Relaxed structures: Fm-3m SrO(100) on I-4 ZnAl2Te4(100)

10 cells of SrO(100) on 2 of ZnAl2Te4(100), with [021] along [001]; the film is strained by +4.3% and +2.8% in the plane and −1.6% along its normal. The learned potential PET-MAD placed the film on the substrate, for up to three pairs of terminations. DFT then relaxed up to 6 Å on each side of the interface, with the rest of the substrate held and the rest of the film rigid, and the same atoms of each slab alone.

The interface (24 Al, 70 O, 70 Sr, 48 Te and 12 Zn atoms), relaxed in r2SCAN+rVV10:
224
Lattice="0 11.8358 0 -12.012 0 0 0 0 50.4" pbc="T T F"
Te -7.456 7.337 6.886
Te -1.45 7.337 6.886
Te -10.567 10.41 6.97
Te -4.561 10.41 6.97
Al -6.044 8.815 8.392
Al -0.038 8.815 8.392
Zn -8.61 6.426 8.914
Zn -2.604 6.426 8.914
Al -9.418 11.357 8.984
Al -3.412 11.357 8.984
Te -10.584 1.603 9.992
Te -4.578 1.603 9.992
Te -7.423 4.353 10.022
Te -1.417 4.353 10.022
Te -10.53 7.556 10.222
Te -4.524 7.556 10.222
Te -7.498 10.209 10.213
Te -1.492 10.209 10.213
Zn -6.01 0.029 11.631
Zn -0.004 0.029 11.631
Al -8.997 2.972 11.623
Al -2.991 2.972 11.623
Al -12.007 5.905 11.617
Al -6.001 5.905 11.617
Te -7.575 7.488 13.031
Te -1.569 7.488 13.031
Te -10.422 10.266 13.052
Te -4.416 10.266 13.052
Te -7.44 1.57 13.208
Te -1.434 1.57 13.208
Te -10.599 4.348 13.188
Te -4.593 4.348 13.188
Al -9.009 0 14.621
Al -3.003 0 14.621
Zn -9.009 5.918 14.621
Zn -3.003 5.918 14.621
Al -6.006 8.877 14.621
Al 0 8.877 14.621
Te -10.578 1.57 16.034
Te -4.572 1.57 16.034
Te -7.419 4.348 16.055
Te -1.413 4.348 16.055
Te -10.443 7.488 16.211
Te -4.437 7.488 16.211
Te -7.596 10.266 16.191
Te -1.59 10.266 16.191
Zn -6.006 0 17.624
Zn 0 0 17.624
Al -9.009 2.959 17.624
Al -3.003 2.959 17.624
Al -6.006 5.918 17.624
Al 0 5.918 17.624
Te -7.575 7.488 19.037
Te -1.569 7.488 19.037
Te -10.422 10.266 19.058
Te -4.416 10.266 19.058
Te -7.44 1.57 19.214
Te -1.434 1.57 19.214
Te -10.599 4.348 19.194
Te -4.593 4.348 19.194
Zn -8.962 5.92 20.641
Zn -3.011 5.976 20.624
Al -5.965 8.808 20.649
Al -0.019 8.902 20.624
Al -9.001 11.805 20.618
Al -3.022 11.822 20.637
Te -10.485 1.664 21.947
Te -4.545 1.612 22.008
Te -7.411 4.301 22.045
Te -1.611 4.319 22.12
Te -10.453 7.526 22.244
Te -7.609 10.181 22.188
Te -1.586 10.287 22.249
Te -4.443 7.423 22.338
Zn -0.451 0.624 23.223
Al -11.625 5.439 23.21
Zn -6.407 0.399 23.261
Al -5.352 5.13 23.441
Al -8.893 2.869 23.719
Al -3.325 3.132 23.922
Te -10.202 4.627 25.125
Te -7.785 1.138 25.242
Te -1.615 1.656 25.202
Te -4.837 4.375 25.938
O -5.165 4.436 28.099
Sr -6.371 1.93 28.246
Sr -7.692 5.634 28.23
Sr -3.854 6.874 28.247
Sr -9.983 0.861 28.252
Sr -2.568 3.13 28.274
Sr -11.178 4.37 28.326
Sr -0.287 7.935 28.284
O -6.341 7.956 28.327
O -2.727 9.122 28.346
Sr -8.738 9.167 28.273
O -11.149 10.315 28.339
Sr -5.149 10.325 28.281
Sr -1.545 11.461 28.252
O -3.966 0.856 28.375
O -0.31 2.025 28.43
O -8.766 3.243 28.362
O -1.524 5.581 28.367
O -9.938 6.796 28.371
O -7.507 11.476 28.38
O -6.328 2.065 30.747
O -2.766 3.226 30.744
O -7.513 5.567 30.724
O -3.949 6.734 30.731
O -9.939 0.837 30.76
Sr -3.939 0.846 30.782
Sr -0.31 1.997 30.823
Sr -8.732 3.21 30.777
O -11.148 4.398 30.795
Sr -5.141 4.397 30.759
Sr -1.542 5.577 30.788
Sr -9.953 6.77 30.799
Sr -6.338 7.938 30.76
O -0.328 7.946 30.761
O -8.742 9.133 30.76
Sr -2.727 9.145 30.789
Sr -11.143 10.314 30.776
O -5.131 10.303 30.761
Sr -7.552 11.489 30.795
O -1.538 11.483 30.762
Sr -9.942 0.843 33.31
O -3.936 0.843 33.31
Sr -6.339 2.026 33.31
O -0.333 2.026 33.31
O -8.741 3.21 33.31
Sr -2.735 3.21 33.31
Sr -11.144 4.394 33.31
O -5.138 4.394 33.31
Sr -7.54 5.577 33.31
O -1.534 5.577 33.31
O -9.942 6.761 33.31
Sr -3.936 6.761 33.31
O -6.339 7.944 33.31
Sr -0.333 7.944 33.31
Sr -8.741 9.128 33.31
O -2.735 9.128 33.31
O -11.144 10.311 33.31
Sr -5.138 10.311 33.31
O -7.54 11.495 33.31
Sr -1.534 11.495 33.31
O -9.942 0.843 35.843
Sr -3.936 0.843 35.843
O -6.339 2.026 35.843
Sr -0.333 2.026 35.843
Sr -8.741 3.21 35.843
O -2.735 3.21 35.843
O -11.144 4.394 35.843
Sr -5.138 4.394 35.843
O -7.54 5.577 35.843
Sr -1.534 5.577 35.843
Sr -9.942 6.761 35.843
O -3.936 6.761 35.843
Sr -6.339 7.944 35.843
O -0.333 7.944 35.843
O -8.741 9.128 35.843
Sr -2.735 9.128 35.843
Sr -11.144 10.311 35.843
O -5.138 10.311 35.843
Sr -7.54 11.495 35.843
O -1.534 11.495 35.843
Sr -9.942 0.843 38.377
O -3.936 0.843 38.377
Sr -6.339 2.026 38.377
O -0.333 2.026 38.377
O -8.741 3.21 38.377
Sr -2.735 3.21 38.377
Sr -11.144 4.394 38.377
O -5.138 4.394 38.377
Sr -7.54 5.577 38.377
O -1.534 5.577 38.377
O -9.942 6.761 38.377
Sr -3.936 6.761 38.377
O -6.339 7.944 38.377
Sr -0.333 7.944 38.377
Sr -8.741 9.128 38.377
O -2.735 9.128 38.377
O -11.144 10.311 38.377
Sr -5.138 10.311 38.377
O -7.54 11.495 38.377
Sr -1.534 11.495 38.377
O -9.949 0.842 40.922
Sr -3.934 0.845 40.915
O -6.345 2.025 40.922
Sr -0.331 2.029 40.915
Sr -8.739 3.212 40.915
O -2.741 3.209 40.922
O -11.15 4.392 40.922
Sr -5.136 4.396 40.915
O -7.546 5.576 40.922
Sr -1.532 5.579 40.915
Sr -9.94 6.763 40.915
O -3.943 6.76 40.922
Sr -6.337 7.946 40.915
O -0.339 7.943 40.922
O -8.747 9.127 40.922
Sr -2.733 9.13 40.915
Sr -11.142 10.314 40.915
O -5.144 10.31 40.922
Sr -7.538 11.497 40.915
O -1.54 11.494 40.922
Sr -9.945 0.842 43.409
O -3.938 0.834 43.357
Sr -6.341 2.026 43.409
O -0.335 2.017 43.357
O -8.743 3.201 43.357
Sr -2.737 3.209 43.409
Sr -11.146 4.393 43.409
O -5.139 4.385 43.357
Sr -7.542 5.577 43.409
O -1.536 5.568 43.357
O -9.944 6.752 43.357
Sr -3.939 6.76 43.409
O -6.341 7.935 43.357
Sr -0.335 7.944 43.409
Sr -8.743 9.127 43.409
O -2.737 9.119 43.357
O -11.146 10.302 43.357
Sr -5.14 10.311 43.409
O -7.542 11.486 43.357
Sr -1.536 11.495 43.409

The strained slab of Fm-3m SrO(100) alone (70 O and 70 Sr atoms), relaxed in r2SCAN+rVV10:
140
Lattice="0 11.8358 0 -12.012 0 0 0 0 28.8" pbc="T T F"
Sr -9.955 0.807 6.846
Sr -6.349 1.991 6.846
Sr -2.75 3.176 6.845
Sr -11.155 4.356 6.845
Sr -7.555 5.542 6.846
Sr -3.95 6.727 6.846
Sr -0.347 7.909 6.845
Sr -8.752 9.092 6.845
Sr -5.153 10.277 6.845
Sr -1.545 11.457 6.845
O -3.948 0.8 6.893
O -0.339 1.983 6.893
O -8.751 3.167 6.894
O -5.144 4.348 6.894
O -1.544 5.534 6.894
O -9.948 6.715 6.893
O -6.348 7.902 6.894
O -2.742 9.084 6.894
O -11.155 10.268 6.893
O -7.548 11.449 6.893
O -9.953 0.805 9.314
Sr -3.947 0.806 9.338
O -6.35 1.989 9.314
Sr -0.345 1.989 9.338
Sr -8.753 3.172 9.338
O -2.746 3.173 9.314
O -11.155 4.356 9.314
Sr -5.15 4.357 9.339
O -7.551 5.539 9.314
Sr -1.544 5.539 9.338
Sr -9.955 6.723 9.338
O -3.949 6.724 9.314
Sr -6.351 7.907 9.339
O -0.343 7.906 9.314
O -8.752 9.09 9.314
Sr -2.748 9.091 9.339
Sr -11.155 10.274 9.339
O -5.149 10.274 9.314
Sr -7.551 11.458 9.339
O -1.546 11.457 9.314
Sr -9.953 0.806 11.868
O -3.947 0.806 11.868
Sr -6.349 1.989 11.868
O -0.343 1.989 11.868
O -8.752 3.173 11.868
Sr -2.746 3.173 11.868
Sr -11.154 4.357 11.868
O -5.148 4.357 11.868
Sr -7.55 5.54 11.868
O -1.544 5.54 11.868
O -9.953 6.724 11.868
Sr -3.947 6.724 11.868
O -6.349 7.907 11.868
Sr -0.343 7.907 11.868
Sr -8.752 9.091 11.868
O -2.746 9.091 11.868
O -11.154 10.274 11.868
Sr -5.148 10.274 11.868
O -7.55 11.458 11.868
Sr -1.544 11.458 11.868
O -9.953 0.806 14.402
Sr -3.947 0.806 14.402
O -6.349 1.989 14.402
Sr -0.343 1.989 14.402
Sr -8.752 3.173 14.402
O -2.746 3.173 14.402
O -11.154 4.357 14.402
Sr -5.148 4.357 14.402
O -7.55 5.54 14.402
Sr -1.544 5.54 14.402
Sr -9.953 6.724 14.402
O -3.947 6.724 14.402
Sr -6.349 7.907 14.402
O -0.343 7.907 14.402
O -8.752 9.091 14.402
Sr -2.746 9.091 14.402
Sr -11.154 10.274 14.402
O -5.148 10.274 14.402
Sr -7.55 11.458 14.402
O -1.544 11.458 14.402
Sr -9.953 0.806 16.935
O -3.947 0.806 16.935
Sr -6.349 1.989 16.935
O -0.343 1.989 16.935
O -8.752 3.173 16.935
Sr -2.746 3.173 16.935
Sr -11.154 4.357 16.935
O -5.148 4.357 16.935
Sr -7.55 5.54 16.935
O -1.544 5.54 16.935
O -9.953 6.724 16.935
Sr -3.947 6.724 16.935
O -6.349 7.907 16.935
Sr -0.343 7.907 16.935
Sr -8.752 9.091 16.935
O -2.746 9.091 16.935
O -11.154 10.274 16.935
Sr -5.148 10.274 16.935
O -7.55 11.458 16.935
Sr -1.544 11.458 16.935
O -9.959 0.805 19.48
Sr -3.945 0.808 19.473
O -6.355 1.988 19.48
Sr -0.341 1.992 19.473
Sr -8.75 3.175 19.473
O -2.752 3.172 19.48
O -11.16 4.356 19.48
Sr -5.146 4.359 19.473
O -7.557 5.539 19.48
Sr -1.542 5.542 19.473
Sr -9.951 6.726 19.473
O -3.953 6.723 19.48
Sr -6.347 7.909 19.473
O -0.349 7.906 19.48
O -8.758 9.09 19.48
Sr -2.744 9.093 19.473
Sr -11.152 10.277 19.473
O -5.154 10.273 19.48
Sr -7.548 11.46 19.473
O -1.551 11.457 19.48
O -3.949 0.797 21.915
O -0.345 1.98 21.915
O -8.754 3.164 21.915
O -5.15 4.348 21.915
O -1.546 5.531 21.915
O -9.955 6.715 21.915
O -6.351 7.898 21.915
O -2.748 9.082 21.915
O -11.156 10.265 21.915
O -7.552 11.449 21.915
Sr -9.955 0.805 21.967
Sr -6.351 1.989 21.967
Sr -2.748 3.172 21.967
Sr -11.156 4.356 21.967
Sr -7.553 5.54 21.967
Sr -3.949 6.723 21.967
Sr -0.345 7.907 21.967
Sr -8.754 9.09 21.967
Sr -5.15 10.274 21.967
Sr -1.547 11.458 21.967
